Relaxed structures: Cc Cu2SiS3(010) on I-42d SiO2(100)

2 cells of Cu2SiS3(010) on 2 of SiO2(100), with [101] along [001]; the film is strained by −0.7% and −4.0% in the plane and +2.2% along its normal. The learned potential PET-MAD placed the film on the substrate, for up to three pairs of terminations. DFT then relaxed up to 6 Å on each side of the interface, with the rest of the substrate held and the rest of the film rigid, and the same atoms of each slab alone.

The strained slab of Cc Cu2SiS3(010) alone (32 Cu, 48 S and 16 Si atoms), relaxed in r2SCAN+rVV10:
96
Lattice="0 7.2981 0 -9.7713 0 0 0 0 34.56" pbc="T T F"
S -4.904 0.499 6.544
S -0.018 4.147 6.544
S -9.678 0.668 6.669
S -4.792 4.317 6.67
Cu -5.609 2.408 7.463
Si -0.708 2.413 7.46
Si -5.593 6.063 7.46
Cu -0.722 6.056 7.463
Cu -3.862 0.448 8.552
Cu -8.748 4.098 8.552
Cu -8.631 0.543 8.703
S -2.419 2.312 8.668
Cu -3.745 4.192 8.703
S -7.305 5.961 8.668
S -7.277 2.374 8.938
S -2.392 6.023 8.938
Cu -1.267 2.384 10.617
Cu -6.152 6.033 10.618
S -4.832 0.587 10.663
Si -6.116 2.231 10.667
S -9.718 4.236 10.663
Si -1.231 5.88 10.667
S -0.033 0.441 10.762
S -4.919 4.09 10.762
S -7.38 2.269 12.468
S -2.494 5.918 12.468
Si -8.551 0.407 12.591
Cu -3.701 0.558 12.63
S -2.4 2.407 12.583
Si -3.665 4.056 12.591
Cu -8.586 4.207 12.63
S -7.286 6.056 12.583
S -9.715 0.551 14.319
S -4.83 4.2 14.319
Cu -6.14 2.376 14.377
Cu -1.254 6.025 14.377
Cu -1.262 2.378 14.534
Cu -6.147 6.027 14.534
S -4.829 0.548 14.589
S -9.714 4.197 14.589
Si -3.662 0.406 16.317
Cu -8.588 0.562 16.278
S -7.283 2.407 16.326
Si -8.548 4.055 16.317
Cu -3.702 4.211 16.278
S -2.397 6.056 16.326
S -2.497 2.271 16.441
S -7.383 5.92 16.441
S -4.937 0.444 18.121
S -0.051 4.093 18.121
S -9.729 0.582 18.236
Si -1.222 2.231 18.244
S -4.843 4.231 18.236
Si -6.108 5.88 18.244
Cu -6.143 2.383 18.283
Cu -1.258 6.032 18.283
Cu -3.697 0.552 20.029
S -2.387 2.376 19.972
Cu -8.583 4.201 20.029
S -7.272 6.025 19.972
Cu -8.59 0.554 20.187
S -7.271 2.372 20.242
Cu -3.704 4.203 20.187
S -2.386 6.021 20.242
Cu -1.259 2.386 21.931
Cu -6.145 6.035 21.931
S -4.84 0.582 21.979
Si -6.105 2.23 21.97
S -9.725 4.231 21.979
Si -1.22 5.879 21.97
S -0.054 0.446 22.094
S -4.94 4.096 22.094
S -7.362 2.261 23.793
S -2.476 5.91 23.793
Si -8.563 0.412 23.905
Cu -3.701 0.551 23.933
S -2.397 2.414 23.891
Si -3.678 4.061 23.905
Cu -8.587 4.2 23.933
S -7.283 6.063 23.891
S -9.73 0.544 25.622
S -4.844 4.193 25.622
Cu -6.205 2.366 25.839
Cu -1.32 6.015 25.839
S -4.849 0.489 25.881
S -9.735 4.138 25.881
Cu -1.434 2.276 25.986
Cu -6.32 5.925 25.986
Cu -8.045 0.553 27.071
Si -3.161 0.57 27.107
Si -8.046 4.219 27.107
Cu -3.159 4.202 27.071
S -7.25 2.477 27.873
S -2.365 6.126 27.873
S -2.469 2.295 28.01
S -7.355 5.944 28.01
